Relaxed point defects in NpNi4As2 (P42/mnm)

Each is one defect in a periodic cell, named by the atoms that it adds and removes. Nearby atoms may have rearranged, and its site needn't be the most stable one. Unless it was free, the lattice is the bulk crystal's, which may come from another functional.

One interstitial C atom (As16CNi32Np8, net moment 0.1 μB), relaxed in r2SCAN with the lattice free:
57
Lattice="-7.2524 7.3378 0 7.2313 7.3167 0 7.2419 -0.0105 -7.566" pbc="T T T"
As 12.429 5.263 -7.559
Np 7.235 7.33 -7.558
Ni 6.149 3.03 -7.538
Ni 6.63 4.799 -5.777
As 5.639 1.54 -5.706
Ni 7.891 2.538 -5.724
Np 3.637 3.664 -5.68
As 1.56 5.72 -5.706
As 8.829 5.737 -5.683
Ni 11.944 6.645 -5.681
Ni 4.71 6.734 -5.666
Ni 2.463 7.97 -5.702
Ni 9.753 7.972 -5.678
As 5.688 9.034 -5.729
Ni 7.916 9.903 -5.677
Np 3.577 11.001 -5.682
Ni 6.575 12.069 -5.681
Ni 4.263 1.073 -3.793
As 2.044 2.054 -3.793
Ni 6.279 2.746 -3.793
Ni 1.107 4.342 -3.793
As 5.523 4.909 -3.793
Ni 2.943 6.162 -3.793
C 4.67 6.782 -3.793
Np -0.011 7.29 -3.793
Np 7.174 7.334 -3.793
Ni 4.221 8.58 -3.793
As 1.956 9.42 -3.793
Ni 6.148 10.356 -3.793
Ni 1.015 11.661 -3.793
As 5.179 12.584 -3.793
Ni 2.947 13.528 -3.793
Ni 0.685 2.586 -1.909
Np 3.637 3.664 -1.905
Ni -0.656 4.752 -1.905
As 1.56 5.72 -1.88
Ni -2.54 6.666 -1.905
Ni 4.71 6.734 -1.919
Ni -4.73 7.993 -1.907
Ni 2.463 7.97 -1.884
As -1.614 8.878 -1.879
As 5.688 9.034 -1.856
Ni 0.638 9.876 -1.861
Np 3.577 11.001 -1.904
As 1.577 13.075 -1.903
Ni -0.623 12.136 -1.808
As 2.04 2.066 -0.017
Ni 1.118 4.313 -0.018
As -2.054 5.285 -0.027
Ni -4.27 6.24 -0.008
Ni 2.972 6.23 -0.011
Np 7.235 7.331 -0.027
Ni -3.001 8.466 -0.002
Ni 4.241 8.456 -0.018
As 2.029 9.393 -0.002
Ni -1.104 10.368 -0.048
Ni 1.108 11.64 -0.002

One interstitial Cl atom (As20ClNi40Np10, net moment 0.3 μB), relaxed in r2SCAN with the lattice free:
71
Lattice="-7.2957 7.306 0.0087 0.0038 7.3006 -7.639 -7.3021 -7.317 -3.8313" pbc="T T T"
As -8.761 1.763 -9.672
Ni -6.577 2.602 -9.583
Ni -7.996 4.717 -9.562
As -8.927 8.896 -9.55
Np -11.035 3.574 -9.533
As -13.008 5.733 -9.513
Ni -9.864 6.648 -9.546
Ni -12.073 7.956 -9.543
Np -7.374 0.075 -7.663
Ni -8.403 2.975 -7.697
Ni -6.219 4.245 -7.745
As -1.942 5.098 -7.731
As -9.44 5.206 -7.669
Ni -4.241 6.04 -7.718
Np -7.387 7.243 -7.697
Ni -3.072 8.524 -7.713
As -5.407 9.462 -7.738
As -5.211 2.043 -7.642
Ni -13.598 4.425 -7.588
Ni -11.627 6.223 -7.626
Ni -10.294 8.418 -7.626
Ni -8.344 10.218 -7.616
Ni -6.25 11.641 -7.551
As -12.753 2.242 -7.507
Ni -10.397 1.475 -7.151
Ni -2.225 6.714 -6.209
Ni -5.123 7.834 -6.249
As -5.887 5.485 -5.853
Ni -6.587 2.607 -5.752
Ni -8.077 4.659 -5.761
As -5.722 -1.496 -5.719
Ni -12.172 0.578 -5.656
Ni -4.737 0.684 -5.727
Np -11.002 3.728 -5.67
Np -3.589 3.696 -5.701
Ni -0.664 4.747 -5.691
Ni -9.84 6.645 -5.744
As -8.896 8.861 -5.709
Ni -6.641 9.832 -5.683
Ni -7.915 -2.509 -5.614
Ni -9.728 -0.569 -5.648
As -8.78 1.731 -5.63
Ni -13.981 2.598 -5.612
Cl -3.68 7.319 -4.76
Ni -8.414 -4.259 -3.896
Np -7.204 7.246 -3.853
Ni -6.204 -2.959 -3.817
As -9.394 -2.05 -3.783
Ni -11.615 -1.124 -3.792
Ni -4.303 -1.097 -3.809
Np -14.563 0.01 -3.83
Np -7.302 0.017 -3.787
Ni -10.315 1.107 -3.815
Ni -2.988 1.101 -3.811
As -12.524 2.075 -3.804
As -5.215 2.053 -3.828
Ni -1.016 2.894 -3.794
Ni -8.436 3.039 -3.773
Ni -6.2 4.301 -3.845
As -9.36 5.301 -3.814
As -1.849 5.085 -3.697
Ni -4.196 5.824 -3.33
Ni -6.682 2.538 -1.986
Ni -7.958 4.729 -1.963
As -5.731 -1.614 -1.933
Ni -2.551 -0.657 -1.9
Ni -4.774 0.637 -1.906
As -1.556 1.525 -1.927
Np -10.948 3.649 -1.924
Np -3.608 3.589 -1.865
As -5.797 5.608 -1.802
